Relaxed structures from a DFT study of interstitial He at the intrinsic stacking fault on (111) in Si (Fd-3m)

They can include metastable forms, forms that only their symmetry keeps from distorting, and reference structures, such as a clean host or a free molecule. Many lattices were held, and may come from another functional. Learned potentials proposed many of the starting structures, and made any amorphous part.

A periodic cell with the fault and a point defect at one site (1 He and 192 Si atoms), relaxed in r2SCAN:
193
Lattice="11.54 -6.6626 0 0 13.3252 0 0 0 25.1684" pbc="T T T"
Si 5.774 -3.335 2.333
Si 9.622 -3.335 2.334
Si 0.004 -0.003 2.334
Si 3.849 -0.003 2.331
Si 7.698 -0.003 2.333
Si 1.927 3.328 2.334
Si 5.774 3.328 2.333
Si 9.621 3.328 2.333
Si 0.004 6.657 2.331
Si 3.851 6.659 2.333
Si 7.699 6.66 2.331
Si 1.928 9.99 2.333
Si 7.698 -4.445 3.119
Si 1.928 -1.114 3.119
Si 5.772 -1.113 3.115
Si 9.621 -1.114 3.119
Si 0.005 2.218 3.121
Si 3.851 2.217 3.119
Si 7.697 2.218 3.118
Si 1.927 5.549 3.118
Si 9.621 5.549 3.119
Si 5.777 5.55 3.115
Si 0.004 8.878 3.115
Si 3.851 8.88 3.118
Si 7.699 -4.445 5.474
Si 1.928 -1.113 5.474
Si 5.771 -1.111 5.469
Si 9.622 -1.114 5.474
Si 0.005 2.218 5.478
Si 3.85 2.218 5.474
Si 7.698 2.218 5.473
Si 1.928 5.548 5.474
Si 9.621 5.55 5.474
Si 5.779 5.552 5.469
Si 0.005 8.875 5.469
Si 3.851 8.88 5.473
Si 7.693 -2.221 6.25
Si 3.857 4.442 6.249
Si 0.005 11.095 6.25
Si 9.622 -5.555 6.264
Si 3.85 -2.224 6.258
Si 1.928 1.107 6.264
Si 5.774 1.108 6.258
Si 9.621 1.107 6.258
Si 0.005 4.439 6.264
Si 7.699 4.438 6.258
Si 1.929 7.769 6.258
Si 5.775 7.771 6.258
Si 7.679 -2.213 8.601
Si 1.928 1.107 8.619
Si 5.773 1.11 8.612
Si 9.619 1.105 8.612
Si 0.005 4.44 8.619
Si 3.871 4.45 8.6
Si 7.701 4.439 8.612
Si 1.929 7.767 8.612
Si 5.776 7.773 8.612
Si 9.62 7.769 8.619
Si 0.005 11.078 8.6
Si 3.848 11.101 8.612
Si 9.589 -3.315 9.394
Si 3.852 -0.004 9.402
Si 7.694 0 9.402
Si 1.962 3.347 9.394
Si 5.78 3.33 9.402
Si 9.62 3.323 9.402
Si 0.004 6.661 9.402
Si 3.855 6.663 9.402
Si 7.697 6.659 9.402
Si 1.929 9.985 9.402
Si 5.769 9.992 9.402
Si 0.004 13.283 9.394
He 0.008 2.22 10.581
Si 9.588 -3.315 11.781
Si 3.852 -0.004 11.775
Si 7.694 0.001 11.775
Si 1.962 3.348 11.781
Si 5.78 3.33 11.775
Si 9.62 3.323 11.775
Si 0.004 6.661 11.774
Si 3.855 6.663 11.775
Si 7.696 6.659 11.775
Si 1.929 9.985 11.775
Si 5.769 9.993 11.775
Si 0.004 13.283 11.781
Si 9.621 -5.555 12.56
Si 7.679 -2.213 12.579
Si 1.928 1.107 12.56
Si 5.773 1.11 12.568
Si 9.619 1.105 12.567
Si 0.005 4.439 12.56
Si 3.871 4.45 12.579
Si 7.701 4.439 12.568
Si 1.929 7.767 12.568
Si 5.775 7.773 12.568
Si 0.004 11.079 12.58
Si 3.847 11.101 12.568
Si 9.621 -5.555 14.933
Si 7.693 -2.222 14.948
Si 1.928 1.107 14.933
Si 5.773 1.109 14.94
Si 9.62 1.106 14.94
Si 0.004 4.439 14.933
Si 3.855 4.441 14.948
Si 7.699 4.439 14.94
Si 1.928 7.769 14.94
Si 5.775 7.771 14.94
Si 0.004 11.096 14.948
Si 3.849 11.101 14.94
Si 9.621 -3.334 15.724
Si 0.005 -0.003 15.725
Si 3.85 -0.003 15.727
Si 7.696 -0.001 15.732
Si 1.928 3.328 15.724
Si 5.777 3.328 15.732
Si 9.62 3.326 15.732
Si 0.004 6.658 15.727
Si 3.852 6.662 15.732
Si 7.699 6.661 15.727
Si 1.929 9.988 15.732
Si 5.772 9.991 15.732
Si 9.621 -3.335 18.079
Si 0.004 -0.003 18.079
Si 3.85 -0.003 18.081
Si 7.697 -0.002 18.085
Si 1.927 3.328 18.079
Si 5.775 3.328 18.085
Si 9.62 3.327 18.085
Si 0.004 6.659 18.081
Si 3.851 6.66 18.085
Si 7.697 6.66 18.081
Si 1.928 9.99 18.085
Si 5.773 9.99 18.085
Si 7.698 -4.445 18.866
Si 1.927 -1.113 18.866
Si 5.773 -1.113 18.867
Si 9.621 -1.114 18.866
Si 0.004 2.217 18.864
Si 3.85 2.218 18.866
Si 7.697 2.218 18.87
Si 1.927 5.548 18.866
Si 5.775 5.55 18.867
Si 9.621 5.549 18.866
Si 0.004 8.879 18.867
Si 3.851 8.88 18.871
Si 7.697 -4.445 21.221
Si 5.773 -1.114 21.222
Si 9.62 -1.114 21.221
Si 0.004 2.217 21.22
Si 3.85 2.217 21.221
Si 7.697 2.217 21.224
Si 1.927 5.548 21.221
Si 5.774 5.549 21.222
Si 9.62 5.549 21.221
Si 0.004 8.88 21.222
Si 3.85 8.88 21.225
Si 1.926 12.212 21.221
Si 9.621 -5.555 22.006
Si 3.85 -2.224 22.007
Si 7.697 -2.224 22.006
Si 1.927 1.107 22.006
Si 5.773 1.107 22.007
Si 9.621 1.106 22.007
Si 0.004 4.438 22.006
Si 3.85 4.438 22.006
Si 7.697 4.439 22.007
Si 1.927 7.769 22.007
Si 5.774 7.77 22.007
Si 0.004 11.101 22.007
Si 9.621 -5.555 24.361
Si 7.697 -2.225 24.362
Si 1.927 1.107 24.361
Si 5.773 1.107 24.362
Si 9.62 1.107 24.362
Si 0.004 4.438 24.361
Si 3.85 4.438 24.362
Si 7.697 4.439 24.362
Si 1.927 7.769 24.362
Si 5.774 7.769 24.362
Si 0.004 11.101 24.362
Si 3.85 11.101 24.362
Si 5.774 -3.335 25.146
Si 9.621 -3.335 25.147
Si 0.004 -0.003 25.147
Si 3.85 -0.003 25.145
Si 7.697 -0.004 25.146
Si 1.927 3.328 25.147
Si 5.774 3.328 25.146
Si 9.621 3.328 25.147
Si 0.004 6.658 25.145
Si 3.851 6.659 25.146
Si 7.699 6.66 25.145
Si 1.927 9.99 25.147

A periodic cell with the fault and a point defect at one site (1 He and 192 Si atoms), relaxed in r2SCAN:
193
Lattice="11.54 -6.6626 0 0 13.3252 0 0 0 25.1684" pbc="T T T"
He 3.845 2.219 0.763
Si 9.614 -3.33 2.334
Si 0.003 0.001 2.333
Si 3.846 -0.011 2.342
Si 7.691 0.001 2.333
Si 11.537 0.002 2.334
Si 1.915 3.337 2.342
Si 5.779 3.336 2.342
Si 9.619 3.333 2.334
Si 3.846 6.66 2.333
Si 7.696 6.664 2.334
Si 1.923 9.991 2.334
Si 5.769 9.992 2.333
Si 7.693 -4.441 3.119
Si 11.536 -4.44 3.122
Si 5.771 -1.115 3.123
Si 9.614 -1.109 3.119
Si 7.698 2.222 3.122
Si 1.92 5.555 3.122
Si 5.774 5.556 3.121
Si 9.619 5.554 3.119
Si 0 8.884 3.119
Si 3.847 8.881 3.119
Si 1.923 12.209 3.123
Si 3.847 2.22 3.167
Si 7.693 -4.441 5.475
Si 5.771 -1.111 5.477
Si 9.617 -1.11 5.475
Si -0.001 2.221 5.478
Si 3.846 2.221 5.507
Si 7.695 2.221 5.477
Si 1.922 5.554 5.478
Si 5.771 5.553 5.477
Si 9.617 5.553 5.475
Si 0 8.884 5.475
Si 3.847 8.883 5.475
Si 1.922 12.214 5.478
Si 9.616 -5.552 6.261
Si 3.847 -2.221 6.26
Si 7.694 -2.221 6.261
Si 1.919 1.107 6.268
Si 5.775 1.108 6.267
Si 9.618 1.11 6.261
Si 0 4.442 6.261
Si 3.847 4.448 6.268
Si 7.694 4.442 6.26
Si 1.924 7.774 6.261
Si 5.77 7.774 6.261
Si -0.001 11.104 6.261
Si 9.617 -5.552 8.614
Si 3.846 -2.221 8.614
Si 7.694 -2.221 8.614
Si 1.921 1.11 8.62
Si 5.772 1.11 8.619
Si 9.617 1.11 8.615
Si -0.001 4.442 8.615
Si 3.847 4.445 8.619
Si 7.694 4.442 8.614
Si 1.923 7.773 8.615
Si 5.77 7.773 8.614
Si -0.001 11.104 8.615
Si 5.77 -3.331 9.402
Si 9.617 -3.331 9.403
Si 3.847 -0.001 9.404
Si 7.695 -0.001 9.405
Si 1.923 3.332 9.404
Si 5.771 3.332 9.404
Si 9.616 3.331 9.403
Si 0 6.663 9.403
Si 3.847 6.666 9.406
Si 7.693 6.663 9.403
Si 11.538 6.662 9.405
Si 1.923 9.994 9.403
Si 5.77 -3.332 11.774
Si 9.617 -3.331 11.775
Si 0 0 11.776
Si 3.847 0 11.775
Si 7.693 0 11.776
Si 1.923 3.332 11.776
Si 5.77 3.332 11.775
Si 9.616 3.332 11.775
Si -0.001 6.663 11.775
Si 3.846 6.664 11.777
Si 7.694 6.663 11.774
Si 1.923 9.993 11.775
Si 9.617 -5.552 12.567
Si 3.846 -2.221 12.567
Si 7.693 -2.221 12.566
Si 1.923 1.111 12.567
Si 5.769 1.111 12.567
Si 9.616 1.111 12.567
Si -0.001 4.442 12.567
Si 3.846 4.442 12.567
Si 7.693 4.442 12.567
Si 1.922 7.773 12.567
Si 5.77 7.773 12.567
Si 0 11.104 12.566
Si 9.616 -5.552 14.938
Si 3.846 -2.221 14.938
Si 7.692 -2.221 14.937
Si 1.923 1.111 14.938
Si 5.769 1.111 14.938
Si 9.616 1.11 14.938
Si 0 4.441 14.939
Si 3.846 4.441 14.938
Si 7.693 4.441 14.939
Si 1.923 7.772 14.938
Si 5.77 7.772 14.938
Si 0 11.104 14.938
Si 5.77 -3.332 15.726
Si 9.616 -3.331 15.726
Si 0 0 15.726
Si 3.846 0 15.727
Si 7.693 0 15.725
Si 1.923 3.331 15.728
Si 5.77 3.332 15.727
Si 9.617 3.332 15.726
Si -0.001 6.663 15.727
Si 3.846 6.662 15.725
Si 7.693 6.663 15.726
Si 1.923 9.993 15.726
Si 9.616 -3.331 18.079
Si 0.001 0 18.078
Si 3.846 0 18.081
Si 7.691 0.001 18.078
Si 11.539 0 18.08
Si 1.923 3.331 18.081
Si 5.769 3.331 18.081
Si 9.617 3.331 18.079
Si 3.846 6.661 18.078
Si 7.693 6.662 18.079
Si 1.923 9.993 18.079
Si 5.769 9.993 18.079
Si 7.693 -4.442 18.863
Si 11.538 -4.442 18.863
Si 5.769 -1.111 18.862
Si 9.614 -1.11 18.861
Si 3.846 2.221 18.867
Si 7.694 2.222 18.862
Si 1.922 5.552 18.863
Si 5.77 5.552 18.863
Si 9.618 5.553 18.861
Si -0.001 8.883 18.864
Si 3.846 8.881 18.861
Si 1.923 12.213 18.863
Si 7.693 -4.442 21.218
Si 11.539 -4.442 21.218
Si 5.769 -1.112 21.217
Si 9.612 -1.108 21.215
Si 3.846 2.221 21.223
Si 7.694 2.221 21.216
Si 1.921 5.553 21.218
Si 5.771 5.552 21.218
Si 9.62 5.554 21.215
Si -0.001 8.883 21.219
Si 3.846 8.879 21.215
Si 1.923 12.213 21.217
Si 9.616 -5.551 22.004
Si 7.692 -2.221 22.004
Si 11.535 -2.219 21.997
Si 1.92 1.108 22.003
Si 5.773 1.109 22.002
Si 9.616 1.111 22.004
Si 3.846 4.445 22.003
Si 7.698 4.444 21.997
Si 1.922 7.773 22.004
Si 5.771 7.773 22.004
Si 0 11.104 22.004
Si 3.846 11.098 21.997
Si 3.846 11.075 24.349
Si 9.618 -5.55 24.36
Si 7.689 -2.221 24.359
Si 11.514 -2.207 24.351
Si 1.916 1.105 24.355
Si 5.778 1.105 24.354
Si 9.615 1.114 24.36
Si 3.846 4.452 24.355
Si 7.718 4.455 24.351
Si 1.921 7.77 24.36
Si 5.772 7.771 24.36
Si 0.003 11.103 24.359
Si 9.608 -3.331 25.147
Si 3.847 -0.045 25.132
Si 7.696 -0.002 25.144
Si 11.535 0.006 25.146
Si 9.624 3.332 25.147
Si 1.885 3.353 25.131
Si 5.807 3.352 25.132
Si 3.847 6.667 25.144
Si 7.697 6.668 25.146
Si 11.538 6.66 25.145
Si 1.92 9.987 25.147
Si 5.773 9.988 25.146

A periodic cell with the fault and a point defect at one site (1 He and 192 Si atoms), relaxed in r2SCAN:
193
Lattice="11.54 -6.6626 0 0 13.3252 0 0 0 25.1684" pbc="T T T"
He 1.927 1.112 1.545
Si 5.778 -3.335 2.331
Si 9.618 -3.327 2.334
Si 3.889 -0.02 2.347
Si 7.705 0.002 2.331
Si 5.777 3.336 2.333
Si 9.617 3.328 2.331
Si 1.928 3.377 2.347
Si 11.506 6.643 2.347
Si 0.001 6.672 2.331
Si 3.854 6.672 2.331
Si 7.69 6.665 2.331
Si 1.928 9.993 2.334
Si 7.699 -4.442 3.119
Si 11.536 -4.434 3.124
Si 5.799 -1.122 3.128
Si 9.625 -1.107 3.119
Si 3.859 2.228 3.124
Si 7.697 2.221 3.118
Si 9.596 5.541 3.128
Si 1.928 5.583 3.128
Si 5.771 5.555 3.118
Si 0.002 8.889 3.118
Si 3.854 8.888 3.119
Si 1.928 12.208 3.124
Si 7.698 -4.439 5.475
Si 1.928 -1.11 5.477
Si 5.779 -1.11 5.482
Si 9.622 -1.107 5.475
Si 0.002 2.226 5.477
Si 3.855 2.226 5.477
Si 7.698 2.223 5.474
Si 1.928 5.561 5.482
Si 5.774 5.556 5.474
Si 9.617 5.553 5.482
Si 0.004 8.887 5.474
Si 3.852 8.887 5.475
Si 9.62 -5.549 6.261
Si 3.853 -2.218 6.261
Si 7.702 -2.22 6.263
Si 1.929 1.114 6.256
Si 5.776 1.113 6.26
Si 9.622 1.114 6.259
Si 0.005 4.446 6.261
Si 3.852 4.447 6.261
Si 7.695 4.443 6.263
Si 1.928 7.78 6.263
Si 5.775 7.777 6.259
Si 0.004 11.107 6.261
Si 9.621 -5.549 8.614
Si 3.852 -2.218 8.614
Si 7.7 -2.219 8.616
Si 1.928 1.114 8.61
Si 5.776 1.113 8.614
Si 9.621 1.114 8.613
Si 0.005 4.446 8.614
Si 3.851 4.446 8.614
Si 7.696 4.444 8.615
Si 1.928 7.779 8.616
Si 5.775 7.777 8.613
Si 0.004 11.107 8.614
Si 5.776 -3.328 9.402
Si 9.623 -3.329 9.403
Si 0.005 0.004 9.401
Si 3.851 0.004 9.401
Si 7.699 0.003 9.402
Si 1.929 3.335 9.401
Si 5.774 3.334 9.403
Si 9.621 3.334 9.402
Si 0.005 6.667 9.402
Si 3.852 6.667 9.402
Si 7.698 6.666 9.402
Si 1.928 9.999 9.403
Si 5.775 -3.328 11.773
Si 9.622 -3.328 11.774
Si 0.005 0.003 11.772
Si 3.851 0.004 11.772
Si 7.699 0.003 11.773
Si 1.928 3.335 11.773
Si 5.775 3.334 11.774
Si 9.622 3.334 11.773
Si 0.005 6.667 11.773
Si 3.852 6.666 11.774
Si 7.698 6.666 11.773
Si 1.928 9.998 11.774
Si 9.622 -5.549 12.565
Si 3.852 -2.217 12.565
Si 7.698 -2.217 12.565
Si 1.928 1.114 12.565
Si 5.775 1.113 12.564
Si 9.621 1.114 12.565
Si 0.005 4.445 12.565
Si 3.851 4.445 12.565
Si 7.698 4.445 12.564
Si 1.928 7.776 12.565
Si 5.775 7.776 12.565
Si 0.005 11.108 12.565
Si 9.621 -5.549 14.936
Si 3.851 -2.218 14.936
Si 7.697 -2.217 14.936
Si 1.928 1.114 14.936
Si 5.775 1.114 14.936
Si 9.621 1.114 14.937
Si 0.004 4.445 14.936
Si 3.851 4.445 14.936
Si 7.698 4.445 14.935
Si 1.928 7.775 14.936
Si 5.775 7.776 14.937
Si 0.005 11.107 14.936
Si 5.775 -3.328 15.725
Si 9.621 -3.327 15.723
Si 0.005 0.003 15.724
Si 3.852 0.003 15.724
Si 7.698 0.003 15.725
Si 1.928 3.335 15.724
Si 5.776 3.335 15.723
Si 9.622 3.335 15.724
Si 0.005 6.666 15.725
Si 3.852 6.666 15.725
Si 7.699 6.666 15.725
Si 1.928 9.996 15.723
Si 5.774 -3.329 18.078
Si 9.619 -3.327 18.076
Si 0.004 0.002 18.078
Si 3.851 0.002 18.077
Si 7.697 0.003 18.078
Si 1.927 3.334 18.077
Si 5.776 3.335 18.075
Si 9.621 3.334 18.078
Si 0.004 6.665 18.078
Si 3.851 6.665 18.078
Si 7.698 6.666 18.078
Si 1.928 9.994 18.076
Si 7.697 -4.438 18.862
Si 1.928 -1.111 18.858
Si 5.774 -1.108 18.862
Si 9.62 -1.107 18.862
Si 0.002 2.225 18.858
Si 3.854 2.225 18.857
Si 7.698 2.224 18.861
Si 1.928 5.555 18.862
Si 5.775 5.555 18.862
Si 9.621 5.555 18.862
Si 0.004 8.885 18.862
Si 3.851 8.885 18.862
Si 7.696 -4.438 21.217
Si 11.538 -4.436 21.211
Si 5.775 -1.108 21.218
Si 9.62 -1.108 21.217
Si 3.855 2.226 21.211
Si 7.698 2.224 21.216
Si 1.927 5.555 21.218
Si 5.775 5.555 21.217
Si 9.62 5.554 21.218
Si 0.004 8.885 21.217
Si 3.851 8.885 21.217
Si 1.927 12.211 21.211
Si 9.619 -5.55 22.001
Si 3.851 -2.22 22.001
Si 7.698 -2.218 22.004
Si 1.927 1.113 21.972
Si 5.776 1.113 22.001
Si 9.621 1.113 22.003
Si 0.003 4.446 22.001
Si 3.852 4.445 22.001
Si 7.697 4.444 22.003
Si 1.928 7.776 22.003
Si 5.774 7.775 22.003
Si 0.003 11.105 22.001
Si 1.928 1.113 24.312
Si 9.617 -5.551 24.356
Si 3.854 -2.221 24.356
Si 7.7 -2.22 24.359
Si 5.778 1.111 24.356
Si 9.621 1.113 24.359
Si 0.003 4.449 24.356
Si 3.852 4.448 24.356
Si 7.696 4.443 24.359
Si 1.928 7.778 24.359
Si 5.774 7.776 24.359
Si 0.001 11.104 24.356
Si 5.777 -3.33 25.144
Si 9.623 -3.33 25.145
Si 3.86 -0.003 25.137
Si 7.7 0.001 25.144
Si 1.927 3.344 25.137
Si 5.773 3.333 25.144
Si 9.619 3.333 25.144
Si 0.004 6.668 25.144
Si 3.851 6.668 25.143
Si 7.695 6.664 25.144
Si 11.535 6.66 25.137
Si 1.928 9.999 25.145
